Relaxed surfaces of CaHgO2 (R-3m)

Miller indices refer to the conventional cell with roughly a = 3.6 Å, c = 18.8 Å. A slab's termination, or an adsorbate's site, needn't be the most stable one. Unless it was free, the lattice is the bulk crystal's, which may come from another functional.

A (11-20) slab (7 Ca, 7 Hg and 14 O atoms), relaxed in r2SCAN:
28
Lattice="6.1917 0 0 2.0639 6.233 0 0 0 25.7443" pbc="T T F"
O 4.318 1.171 7.586
Hg 4.128 3.116 7.57
O 3.937 5.062 7.586
Ca 0 0 7.697
Ca 3.096 0 9.215
O 1.053 1.155 9.309
Hg 1.032 3.116 9.318
O 7.203 5.078 9.309
Ca 0 0 11.111
O 4.128 1.147 11.077
Hg 4.128 3.116 11.077
O 4.128 5.086 11.077
Ca 3.096 0 12.872
O 1.029 1.152 12.872
Hg 1.032 3.116 12.872
O 7.226 5.081 12.872
Ca 0 0 14.633
O 4.128 1.147 14.667
Hg 4.128 3.116 14.667
O 4.128 5.086 14.667
O 1.053 1.155 16.435
Hg 1.032 3.116 16.426
O 7.203 5.078 16.435
Ca 3.096 0 16.53
Ca 0 0 18.047
O 4.318 1.171 18.158
Hg 4.128 3.116 18.174
O 3.937 5.062 18.158

A (11-20) slab (10 Ca, 10 Hg and 20 O atoms), relaxed in r2SCAN with the first 16 atoms held:
40
Lattice="6.1917 0 0 2.0639 6.233 0 0 0 31.1065" pbc="T T F"
Ca 3.096 0 12.872
O 1.032 1.15 12.872
Hg 1.032 3.116 12.872
O 7.224 5.083 12.872
Ca 0 0 14.66
O 4.128 1.15 14.66
Hg 4.128 3.116 14.66
O 4.128 5.083 14.66
Ca 3.096 0 16.447
O 1.032 1.15 16.447
Hg 1.032 3.116 16.447
O 7.224 5.083 16.447
Ca 0 0 18.234
O 4.128 1.15 18.234
Hg 4.128 3.116 18.234
O 4.128 5.083 18.234
O 4.318 1.172 7.589
Hg 4.128 3.116 7.571
O 3.938 5.061 7.589
Ca 0 0 7.702
Ca 3.096 0 9.217
O 1.053 1.155 9.314
Hg 1.032 3.116 9.323
O 7.203 5.078 9.314
Ca 0 0 11.117
O 4.127 1.147 11.079
Hg 4.128 3.116 11.077
O 4.129 5.086 11.079
Ca 3.096 0 19.989
O 1.031 1.147 20.028
Hg 1.032 3.116 20.03
O 7.224 5.086 20.028
O 4.149 1.155 21.793
Hg 4.128 3.116 21.784
O 4.107 5.078 21.793
Ca 0 0 21.889
Ca 3.096 0 23.405
O 1.222 1.172 23.517
Hg 1.032 3.116 23.535
O 7.034 5.061 23.517
